Relaxed structures: amorphous Al33Sr30Hf28Zr9 oxynitride with 22% N

A learned potential made each cell by melting and quenching, and DFT then relaxed it at 0 K.

A cell of the glass, with its volume free (Al13Hf12N13O45Sr13Zr4), relaxed in r2SCAN+rVV10:
100
Lattice="11.3789 0 0 0 11.3789 0 0 0 11.3789" pbc="T T T"
Al 5.95 3.346 0.32
Al 5.755 0.427 0.429
Sr 3.995 6.831 0.371
Al 9.014 7.339 0.354
O 7.443 8.035 0.752
O 7.326 10.994 0.8
O 4.762 10.392 0.908
Hf 9.27 4.051 1.001
O 5.522 4.895 0.985
N 11.246 4.848 1.18
O 1.687 2.746 1.326
N 5.47 1.929 1.371
O 9.238 2.136 1.641
Sr 11.314 1.075 1.697
O 0.899 7.891 1.753
O 9.643 7.201 1.988
Sr 3.123 0.827 2.099
O 2.662 5.547 2.126
Al 11.209 6.487 2.101
Hf 1.375 4.137 2.691
O 8.556 4.387 2.77
Zr 4.546 4.852 2.796
Sr 7.517 6.647 3.047
Al 6.029 1.86 3.1
Sr 5.952 9.997 3.239
N 4.98 6.667 3.271
O 7.502 1.017 3.546
O 11.134 3.022 3.575
O 1.197 0.616 3.738
O 0.394 5.856 3.679
Sr 2.409 7.692 3.689
Hf 8.896 2.456 3.782
N 5.836 3.477 3.905
O 2.971 3.569 3.907
O 4.697 1.005 4.037
O 4.058 9.3 4.44
Sr 9.837 10.024 4.721
O 7.6 8.605 4.831
Hf 0.46 1.886 5.025
N 9.946 1.127 5.205
Hf 4.259 2.603 5.218
Al 6.739 4.29 5.294
Al 0.085 5.833 5.404
O 0.718 9.446 5.372
O 7.336 5.938 5.458
N 8.143 3.177 5.616
Sr 5.105 7.442 5.561
O 10.299 7.171 5.741
O 2.346 1.964 5.831
Sr 2.864 10.607 5.934
O 5.071 4.426 6.065
O 1.456 6.781 6.093
O 11.232 4.327 6.204
Hf 8.306 7.415 6.426
Al 0.338 8.147 6.415
Zr 9.101 2.042 6.885
O 9.101 9.328 7.002
N 4.546 1.617 7.23
Sr 6.736 10.38 7.4
O 6.713 7.909 7.549
O 0.293 2.243 7.619
Al 4.843 4.826 7.728
O 4.394 9.323 7.651
Hf 2.533 2.004 7.839
Al 11.101 3.935 7.92
O 7.645 1.218 7.983
O 4.449 6.476 8.04
O 0.168 8.364 8.135
O 3.351 4.026 8.204
O 1.99 0.144 8.337
O 8.971 6.344 8.268
O 9.396 3.49 8.384
O 6.353 4.253 8.42
Al 5.206 7.984 8.437
Sr 2.045 6.544 8.59
Zr 5.847 1.901 8.749
Hf 9.906 9.428 8.815
O 10.316 11.336 9.006
Hf 8.091 4.694 9.27
N 0.122 5.084 9.288
Al 10.23 6.388 9.621
O 8.039 9.729 9.587
Hf 0.623 0.837 9.772
Sr 3.541 10.289 9.836
N 2.067 2.397 9.885
N 5.801 0.272 9.952
Al 3.363 3.661 9.965
O 5.264 8.332 10.138
O 4.953 3.107 10.263
N 10.295 8.067 10.528
O 2.317 8.17 10.454
Sr 8.616 0.987 10.584
O 2.633 5.021 10.722
O 10.863 2.309 10.785
O 7.608 3.322 10.899
Hf 0.834 3.915 10.923
N 8.921 5.673 10.893
Hf 6.71 9.465 11.009
N 0.975 10.872 11.283
Zr 0.747 8.821 11.366

A cell of the glass, with its volume free (Al14Hf11N12O45Sr12Zr4), relaxed in r2SCAN+rVV10:
98
Lattice="11.1129 0 0 0 11.1129 0 0 0 11.1129" pbc="T T T"
O 9.711 9.535 0.047
Sr 8.122 2.179 0.061
N 1.293 4.479 0.146
O 5.837 10.938 0.095
O 4.097 4.456 0.292
Al 8.017 6.001 0.609
Hf 0.989 2.399 0.747
O 2.965 9.88 0.91
O 9.617 5.446 1.176
O 10.181 2.569 1.333
N 5.625 2.497 1.481
Al 2.901 0.334 1.619
Hf 5.9 4.558 1.592
O 6.687 6.679 1.571
O 0.025 7.968 1.596
Hf 5.93 0.474 1.883
Hf 2.63 4.796 1.904
O 7.971 0.421 2.022
Sr 3.799 8.042 2.05
O 1.273 0.795 2.131
Sr 10.57 10.345 2.171
N 1.732 3.281 2.721
Hf 9.551 3.903 2.682
O 7.614 4.257 2.696
O 1.989 6.454 2.704
O 5.414 9.776 2.857
N 3.794 0.857 3.094
N 4.484 4.758 3.126
Zr 0.052 7.107 3.373
Sr 7.126 8.135 3.556
Al 8.159 0.923 3.699
Al 2.074 1.715 3.673
O 10.4 5.144 3.931
Hf 4.833 2.755 3.981
O 9.11 2.38 4.065
O 9.391 8.026 4.062
N 6.307 0.978 4.207
N 0.717 9.072 4.189
Al 4.747 10.812 4.154
O 9.359 10.877 4.445
N 4.112 7.729 4.694
O 0.832 1.299 4.852
Zr 4.941 5.78 4.99
Al 10.166 9.306 5.039
O 3.161 2.477 5.07
O 6.716 6.554 5.241
Hf 2.147 8.227 5.321
O 1.092 6.579 5.384
N 5.7 3.786 5.489
Sr 1.272 4.206 5.455
Sr 8.243 4.603 5.566
O 3.851 10.259 5.576
Hf 10.183 1.424 5.75
O 6.41 9.79 5.72
Al 6.695 0.445 5.932
Al 4.904 8.843 5.95
O 10.239 3.286 6.49
O 8.236 1.028 6.566
O 9.968 9.078 6.739
O 4.023 5.417 6.836
Sr 2.345 0.492 6.899
O 5.818 1.352 7.177
Sr 7.739 8.195 7.203
O 1.898 8.696 7.193
O 0.072 1.067 7.45
Zr 5.312 3.7 7.476
O 8.812 6.045 7.497
O 5.119 8.166 7.54
O 7.389 3.602 7.737
Sr 11.078 6.92 7.662
Al 7.457 1.851 8.072
Al 4.517 6.619 8.117
O 1.075 4.403 8.243
O 5.892 5.542 8.531
Zr 10.693 2.862 8.555
O 3.754 3.394 8.945
Al 2.385 8.598 8.888
O 7.666 9.868 8.855
Sr 10.017 10.537 8.868
Sr 5.517 10.672 8.854
O 8.938 1.763 9.007
Hf 7.902 5.222 9.007
O 3.273 10.211 8.958
N 3.053 6.846 9.212
O 6.156 2.085 9.521
Hf 2.488 4.897 9.574
O 9.7 4.328 9.746
O 0.402 1.826 10.04
N 1.093 9.356 9.98
O 11.014 6.816 10.12
O 8.097 6.859 10.202
Al 2.39 10.573 10.451
Hf 4.564 2.477 10.712
Al 10.744 5.289 10.878
O 7.21 4.537 11.042
Al 11.052 8.365 10.983
Sr 7.498 9.066 10.999
N 2.927 1.279 11.111

A cell of the glass, with its volume free (Al15Hf12N13O46Sr13Zr3), relaxed in r2SCAN+rVV10:
102
Lattice="11.1915 0 0 0 11.1915 0 0 0 11.1915" pbc="T T T"
O 1.117 8.73 0.049
Hf 5.002 9.427 0.043
N 8.971 2.287 0.115
O 3.808 11.167 0.23
Al 4.817 4.645 0.308
O 0.79 1.115 0.646
O 4.094 3.005 0.566
Sr 1.599 3.72 0.789
O 10.751 5.533 0.828
N 6.472 1.166 0.895
Al 4.645 1.307 1.121
O 2.186 6.15 1.066
O 3.866 8.111 1.103
N 8.871 10.894 1.234
Hf 10.183 1.392 1.521
Hf 7.509 2.986 1.538
O 6.31 9.468 1.519
Sr 7.118 6.936 1.624
O 9.276 7.985 1.748
O 4.741 5.401 1.906
Al 7.079 10.979 2.032
Al 3.516 6.687 2.114
Sr 0.517 7.499 2.242
Al 9.534 9.586 2.329
Sr 2.014 11.019 2.31
O 8.592 4.77 2.381
Al 10.333 4.829 2.36
O 10.996 3.2 2.464
N 4.056 1.326 2.899
O 0.055 9.684 2.863
O 8.626 1.906 2.979
O 2.373 4.034 3.028
Hf 4.355 3.409 3.144
N 6.432 3.548 3.266
O 11.119 0.932 3.462
O 0.041 5.642 3.748
N 2.827 6.924 3.764
N 6.688 11.085 3.829
Al 1.861 5.41 3.964
O 6.984 6.531 4.037
O 9.104 10.11 4.019
Al 0.064 2.558 4.187
Zr 7.738 4.687 4.322
Al 10.796 10.615 4.402
Hf 4.868 0.248 4.552
Zr 8.195 0.914 4.707
O 10.073 3.687 5.001
N 4.186 3.851 5.054
Sr 4.863 6.369 5.248
Sr 7.434 8.793 5.247
O 4.372 9.656 5.34
O 1.076 10.229 5.346
N 1.304 2.147 5.554
O 1.645 4.879 5.649
Al 10.917 5.226 5.718
O 10.049 0.499 5.823
Al 2.592 3.379 5.79
Sr 2.277 8.234 5.804
O 9.154 6.043 6.038
O 7.674 2.315 6.137
O 6.649 4.82 6.143
N 5.243 1.231 6.264
O 0.413 6.878 6.414
Hf 1.129 0.494 6.679
Hf 5.33 3.258 6.678
O 9.582 8.912 6.669
O 7.469 10.828 6.729
Al 10.067 7.307 7.045
Sr 9.802 2.645 7.292
Al 6.908 1.242 7.449
O 3.304 3.62 7.439
O 11.121 4.59 7.479
O 3.511 6.559 7.47
Zr 7.711 5.871 7.652
Sr 4.71 10.271 7.676
N 6.565 7.745 7.761
Hf 9.271 10.56 7.766
O 2.589 0.206 7.993
Hf 1.792 5.159 8.006
O 11.035 0.325 8.245
O 8.339 1.095 8.623
N 5.907 2.359 8.618
O 5.975 5.137 8.646
O 9.353 6.768 8.587
O 8.313 4.187 8.719
Hf 4.954 6.869 8.858
Sr 3.467 2.196 9.315
O 1.183 6.579 9.333
Al 7.17 8.825 9.262
Al 6.775 3.715 9.447
O 1.587 3.841 9.513
O 3.795 8.544 9.604
N 8.76 9.721 9.551
O 6.187 10.33 9.731
Sr 10.346 4.538 9.905
Sr 1.323 10.806 10.065
O 4.039 5.752 10.364
O 6.283 7.785 10.461
Hf 7.953 0.461 10.575
Sr 10.104 7.871 10.614
Hf 2.426 7.341 10.681
O 6.527 4.204 11.187

A cell of the glass, with its volume free (Al13Hf12N13O44Sr12Zr4), relaxed in r2SCAN+rVV10:
98
Lattice="11.2862 0 0 0 11.2862 0 0 0 11.2862" pbc="T T T"
Al 8.927 6.049 0.024
Sr 0.547 9.389 0.014
Sr 3.055 0.626 0.25
O 9.517 9.577 0.373
O 0.309 3.365 0.65
Al 4.249 3.612 0.681
O 6.048 3.906 0.688
Sr 1.374 5.642 0.668
Al 11.009 1.689 0.8
O 3.759 5.239 0.919
Hf 5.3 9.126 0.864
O 0.831 0.39 1.162
Hf 5.755 6.064 1.22
O 7.812 5.862 1.385
O 3.486 9.683 1.575
Hf 8.593 10.87 1.581
O 7.445 1.577 1.678
O 1.257 7.787 1.714
N 6.779 10.104 1.878
Al 6.22 2.763 2.016
O 9.893 1.376 2.149
N 4.338 2.483 2.207
N 5.681 7.776 2.412
Al 2.449 8.657 2.628
N 9.123 9.934 3.337
N 5.3 5.38 3.431
Sr 5.371 0.227 3.535
Hf 8.598 2.209 3.535
Zr 7.348 8.607 3.494
Sr 0.611 0.587 3.561
O 1.336 9.704 3.636
N 6.66 3.199 3.717
Sr 10.801 8.065 3.767
Hf 4.553 3.616 3.936
Al 4.796 7.079 3.869
O 8.491 6.995 4.127
N 3.219 7.87 4.114
O 9.159 4.018 4.209
Hf 7.364 5.158 4.271
O 7.467 0.866 4.522
O 9.963 1.36 4.946
O 3.449 11.058 4.978
O 5.961 7.429 5.176
O 7.06 9.633 5.269
Zr 8.847 10.83 5.323
O 2.982 4.178 5.378
Hf 2.405 9.315 5.353
O 4.669 2.095 5.535
O 0.966 7.931 5.995
O 9.973 9.279 6.057
N 7.1 4.877 6.224
Sr 10.317 3.536 6.301
Al 4.031 0.558 6.411
Sr 6.939 2.263 6.528
Al 3.579 3.093 6.572
Sr 8.595 7.262 6.693
Hf 5.661 8.764 6.682
Sr 2.637 6.384 6.817
O 1.425 10.59 6.817
O 3.664 8.699 6.88
O 5.32 10.843 7.055
O 8.289 0.292 7.202
Al 5.897 5.233 7.525
Hf 0.114 9.05 7.52
N 3.167 1.66 7.658
O 4.596 3.961 7.778
O 9.934 5.476 7.918
O 5.146 6.801 7.892
O 11.172 2.098 8.067
O 8.63 2.918 8.267
N 6.823 8.799 8.444
Hf 1.42 0.624 8.485
N 9.972 8.094 8.622
Hf 9.443 0.899 8.716
Al 8.602 4.643 8.723
O 1.242 7.646 8.737
O 10.856 10.763 8.738
O 5.93 1.701 8.828
Al 4.375 2.485 8.901
O 6.98 5.382 8.936
Zr 6.307 10.931 8.998
Al 11.04 6.561 9.19
Sr 3.481 8.59 9.349
O 0.839 5.058 9.438
Al 6.382 7.141 9.448
O 2.153 10.54 9.706
Zr 8.72 9.028 9.835
Hf 0.076 3.291 9.895
N 8.06 11.183 9.949
O 1.501 1.932 10.032
O 9.145 4.499 10.399
O 7.949 7.252 10.403
O 3.981 2.727 10.532
O 5.03 10.418 10.457
O 10.006 1.749 10.596
Sr 7.573 2.546 10.639
N 5.298 7.413 10.931
O 10.565 6.691 10.979

A cell of the glass, with its volume free (Al14Hf11N12O45Sr12Zr4), relaxed in r2SCAN+rVV10:
98
Lattice="11.2233 0 0 0 11.2233 0 0 0 11.2233" pbc="T T T"
Al 8.86 1.276 0.126
O 1.26 9.259 0.098
O 3.363 5.279 0.17
Sr 3.703 2.637 0.552
Zr 5.774 11.035 0.639
Sr 0.917 0.388 0.788
O 7.218 1.277 0.816
Sr 1.126 5.057 1.06
O 10.052 5.877 1.124
Sr 10.578 8.297 1.249
O 10.15 1.543 1.313
Sr 5.272 5.665 1.58
Sr 3.159 8.749 1.633
O 8.362 9.797 1.686
O 1.731 2.624 1.794
O 5.462 9.449 1.925
N 8.379 3.705 2.089
O 7.318 6.782 2.077
O 5.078 0.913 2.395
O 5.222 3.488 2.396
Zr 6.85 2.234 2.705
Hf 8.891 5.765 2.762
O 1.459 7.397 2.932
Zr 6.981 8.617 2.895
Hf 9.843 2.518 3.012
O 10.835 10.229 2.984
O 2.475 10.821 2.966
O 4.11 7.036 3.057
Al 9.075 10.6 3.258
O 11.113 4.167 3.398
O 2.908 4.634 3.537
N 9.786 7.499 3.545
Al 3.954 0.372 3.69
N 8.447 1.12 3.655
Hf 1.685 3.028 3.687
Al 2.577 6.364 3.937
Al 0.981 10.841 3.908
O 0.378 1.315 4.107
Hf 4.63 3.533 4.433
N 3.249 1.89 4.527
N 8.173 9.584 4.488
O 5.589 5.346 4.584
Hf 0.245 7.851 4.555
Al 4.918 6.967 4.651
N 8.621 5.425 4.818
N 6.404 7.908 4.835
O 4.887 10.612 4.788
N 6.584 2.895 4.893
O 1.069 5.975 5.002
O 9.839 2.898 5.208
Al 7.055 4.691 5.34
O 1.057 9.724 5.303
Hf 8.496 7.633 5.404
Hf 10.543 4.906 5.478
O 3.388 6.949 5.461
Al 11.221 1.748 5.848
Hf 6.304 9.821 5.844
Hf 8.164 1.681 5.889
O 1.117 3.218 5.99
O 10.418 7.058 6.124
O 3.802 3.759 6.274
Al 2.759 2.186 6.383
O 1.43 0.828 6.634
O 7.299 0.11 6.696
O 9.99 0.984 6.828
O 7.032 5.215 7.037
Al 1.355 10.308 7.047
Sr 2.492 5.575 7.125
O 8.223 8.225 7.266
O 10.089 4.635 7.443
O 7.879 2.804 7.547
O 5.465 9.116 7.53
O 3.563 1.829 7.939
Al 8.385 4.426 7.896
Sr 5.418 3.397 8.002
Sr 9.186 10.303 8.14
N 0.379 9.268 8.157
O 2.825 10.36 8.401
Sr 10.276 7.025 8.625
Sr 6.509 7.065 8.597
O 4.41 5.516 8.776
Sr 11.015 2.498 8.876
Al 2.994 0.778 9.208
O 1.727 6.714 9.342
Hf 4.84 9.73 9.306
O 8.231 5.268 9.469
Hf 1.81 8.758 9.513
O 1.662 1.501 10.045
Al 3.428 6.335 9.973
N 3.901 8.151 10.125
O 8.972 2.617 10.268
O 11.022 4.397 10.36
O 9.187 8.241 10.446
N 6.59 9.795 10.397
N 4.285 0.295 10.515
O 9.279 11.021 10.548
Zr 9.231 4.451 11.035
Al 8.302 9.604 11.017

A cell of the glass, with its volume free (Al13Hf12N13O45Sr13Zr4), relaxed in r2SCAN+rVV10:
100
Lattice="11.1722 0 0 0 11.1722 0 0 0 11.1722" pbc="T T T"
O 6.693 0.908 0.024
Sr 11.02 7.644 0.008
O 8.972 5.598 0.096
O 0.623 9.941 0.071
Hf 8.508 2.273 0.213
O 3.802 3.321 0.358
Al 10.54 4.815 0.465
Zr 7.331 10.245 0.494
Al 10.369 11.112 0.473
O 9.319 9.569 0.685
O 10.162 3.171 0.927
O 0.62 0.84 1.327
O 7.316 3.377 1.285
Sr 2.683 5.524 1.346
Hf 2.148 10.679 1.299
O 8.943 0.685 1.398
N 7.62 7.609 1.524
O 3.574 0.851 1.71
N 0.266 5.616 1.785
Al 3.862 2.597 1.949
O 4.193 7.676 2.003
O 6.774 9.977 2.53
Sr 8.396 5.229 2.567
Hf 8.979 8.912 2.654
Hf 6.106 7.7 2.838
O 2.467 3.244 2.95
Sr 7.14 1.485 2.996
Sr 0.119 2.673 2.987
N 10.864 8.342 2.96
O 2.25 9.651 2.991
O 6.016 5.764 3.138
Al 0.24 6.584 3.282
N 5.011 2.858 3.395
Al 3.213 8.202 3.364
O 2.166 6.771 3.746
Sr 3.86 0.145 4.179
Al 5.725 4.394 4.18
N 9.151 10.468 4.203
N 7.794 7.925 4.279
O 9.134 2.265 4.446
Al 3.482 3.298 4.407
O 4.573 8.693 4.488
Hf 0.288 9.707 4.456
O 0.332 0.632 4.594
N 10.335 5.889 4.608
O 6.159 0.375 4.985
Zr 7.371 9.863 4.968
Al 9.803 0.776 5.12
O 7.229 4.293 5.111
Al 2.762 5.857 5.193
N 4.26 4.782 5.327
Al 9.268 7.213 5.347
O 1.631 4.516 5.55
N 1.935 9.599 5.715
O 3.431 2.154 5.776
Al 8.477 3.245 5.776
N 10.493 8.548 5.944
Al 11.117 5.01 6.002
O 2.912 7.109 6.379
Hf 3.879 9.014 6.525
O 9.876 3.908 6.628
O 4.216 10.968 6.744
Sr 1.442 0.973 6.823
Zr 5.628 1.26 6.795
O 7.574 2.081 6.809
O 9.951 0.757 6.908
O 7.72 9.621 6.881
Sr 6.216 6.269 6.976
O 8.583 6.91 6.975
Hf 1.08 8.146 6.964
Hf 3.535 3.787 7.25
O 0.445 6.107 7.423
O 5.525 8.527 7.652
Hf 9.41 8.727 7.878
O 4.889 2.649 8.16
O 1.865 3.433 8.195
O 2.852 8.799 8.28
O 6.361 0.272 8.382
Zr 8.619 1.004 8.42
O 3.801 5.329 8.474
N 0.155 9.046 8.539
Al 6.729 9.671 8.5
Sr 9.307 5.085 8.708
Hf 1.654 5.464 8.965
O 2.055 0.595 9.127
O 8.501 10.235 9.06
O 8.138 2.796 9.444
O 9.195 7.536 9.48
Hf 1.718 9.899 9.505
O 6.483 6.031 9.581
Sr 4.355 7.679 9.878
Sr 4.471 0.778 10.138
N 0.228 4.729 10.062
O 9.987 0.977 10.158
Sr 0.913 2.382 10.34
Sr 5.834 3.864 10.283
N 6.531 8.992 10.265
O 2.136 6.822 10.375
Hf 7.675 7.167 10.679
O 3.243 9.937 10.949
